Relaxed structures: P42/mnm IrO2(110) on I-42m Cu2CdSnTe4(001)

2 cells of IrO2(110) on 1 of Cu2CdSnTe4(001), with [1-10] along [100]; the film is strained by −1.7% and −1.7% in the plane and +0.8% along its normal. The learned potential PET-MAD placed the film on the substrate, for up to three pairs of terminations. DFT then relaxed up to 6 Å on each side of the interface, with the rest of the substrate held and the rest of the film rigid, and the same atoms of each slab alone.

The interface (4 Cd, 8 Cu, 16 Ir, 32 O, 4 Sn and 16 Te atoms), relaxed in r2SCAN+rVV10:
80
Lattice="6.2137 0 0 0 6.2137 0 0 0 50.4" pbc="T T F"
Cu 3.115 0.028 7.292
Te 4.884 1.679 7.285
Te 1.371 4.562 7.286
Cd 3.104 3.095 8.993
Sn 6.209 6.207 9.065
Te 1.55 1.54 10.802
Te 4.655 4.668 10.801
Cu 3.107 0 12.129
Cu 0 3.107 12.129
Te 4.648 1.566 13.462
Te 1.566 4.648 13.462
Cd 0 0 15.216
Sn 3.107 3.107 15.216
Te 1.566 1.566 16.97
Te 4.648 4.648 16.97
Cu 3.107 0 18.304
Cu 0 3.107 18.304
Te 4.673 1.541 19.638
Te 1.541 4.673 19.638
Sn 0 0 21.391
Cd 3.107 3.107 21.391
Te 1.541 1.541 23.145
Te 4.673 4.673 23.145
Cu 3.107 0 24.479
Cu 0 3.107 24.479
Te 4.668 1.549 25.799
Te 1.457 4.749 25.819
Sn 3.189 3.274 27.441
Cd 0.11 0.241 27.751
Te 4.831 4.571 29.228
Cu 0.12 2.508 29.397
Te 2.363 1.404 29.475
O 5.779 1.842 31.136
O 5.995 4.957 31.16
Ir 2.732 1.825 32.22
O 3.941 0.264 32.256
O 1.547 3.384 32.325
O 3.941 3.395 32.255
O 1.543 0.276 32.36
Ir 5.85 0.288 32.362
Ir 5.85 3.389 32.371
Ir 2.747 4.934 32.364
O 5.82 1.839 33.59
O 5.843 4.947 33.598
O 2.785 1.846 34.26
O 2.769 4.949 34.298
O 0.836 0.294 35.522
Ir 2.751 0.3 35.516
O 4.663 0.29 35.538
Ir 5.854 1.844 35.535
O 0.836 3.394 35.521
Ir 2.751 3.389 35.516
O 4.664 3.399 35.538
Ir 5.857 4.951 35.536
O 2.748 1.844 36.763
O 2.748 4.951 36.763
O 5.855 1.844 37.492
O 5.855 4.951 37.492
O 1.551 0.291 38.747
O 3.942 0.292 38.725
Ir 5.853 0.291 38.729
Ir 2.748 1.846 38.732
O 1.551 3.398 38.747
O 3.942 3.399 38.725
Ir 5.853 3.398 38.729
Ir 2.748 4.953 38.732
O 5.826 1.846 39.942
O 5.826 4.952 39.942
O 2.767 1.848 40.686
O 2.767 4.955 40.686
Ir 5.87 1.849 41.867
Ir 5.87 4.955 41.867
O 0.843 0.295 41.971
Ir 2.763 0.295 41.956
O 4.684 0.294 42.009
O 0.843 3.402 41.971
Ir 2.763 3.402 41.956
O 4.684 3.401 42.009
O 2.74 1.849 43.124
O 2.74 4.955 43.124

The strained slab of P42/mnm IrO2(110) alone (16 Ir and 32 O atoms), relaxed in r2SCAN+rVV10:
48
Lattice="6.2137 0 0 0 6.2137 0 0 0 25.6" pbc="T T F"
O 5.863 1.852 6.793
O 5.863 4.958 6.794
O 1.576 0.298 7.956
O 3.958 0.298 7.98
Ir 5.874 0.298 7.978
O 1.576 3.405 7.956
O 3.958 3.405 7.98
Ir 5.874 3.405 7.978
Ir 2.768 1.852 8.063
Ir 2.768 4.959 8.063
O 5.869 1.851 9.233
O 5.869 4.958 9.232
O 2.7 1.851 9.977
O 2.7 4.957 9.977
O 0.825 0.297 11.204
Ir 2.74 0.297 11.203
O 4.655 0.297 11.178
Ir 5.849 1.851 11.187
O 0.825 3.404 11.204
Ir 2.74 3.404 11.203
O 4.655 3.404 11.178
Ir 5.849 4.958 11.187
O 2.746 1.85 12.435
O 2.746 4.957 12.435
O 5.852 1.85 13.165
O 5.852 4.957 13.165
O 1.548 0.297 14.419
O 3.939 0.298 14.398
Ir 5.851 0.297 14.401
Ir 2.745 1.853 14.405
O 1.548 3.404 14.419
O 3.939 3.405 14.398
Ir 5.851 3.404 14.401
Ir 2.745 4.959 14.405
O 5.824 1.852 15.615
O 5.824 4.959 15.615
O 2.764 1.854 16.358
O 2.764 4.961 16.358
Ir 5.868 1.855 17.539
Ir 5.868 4.962 17.539
O 0.84 0.301 17.643
Ir 2.76 0.301 17.628
O 0.84 3.408 17.643
Ir 2.76 3.408 17.628
O 4.682 0.3 17.682
O 4.682 3.407 17.682
O 2.738 1.855 18.797
O 2.738 4.962 18.797
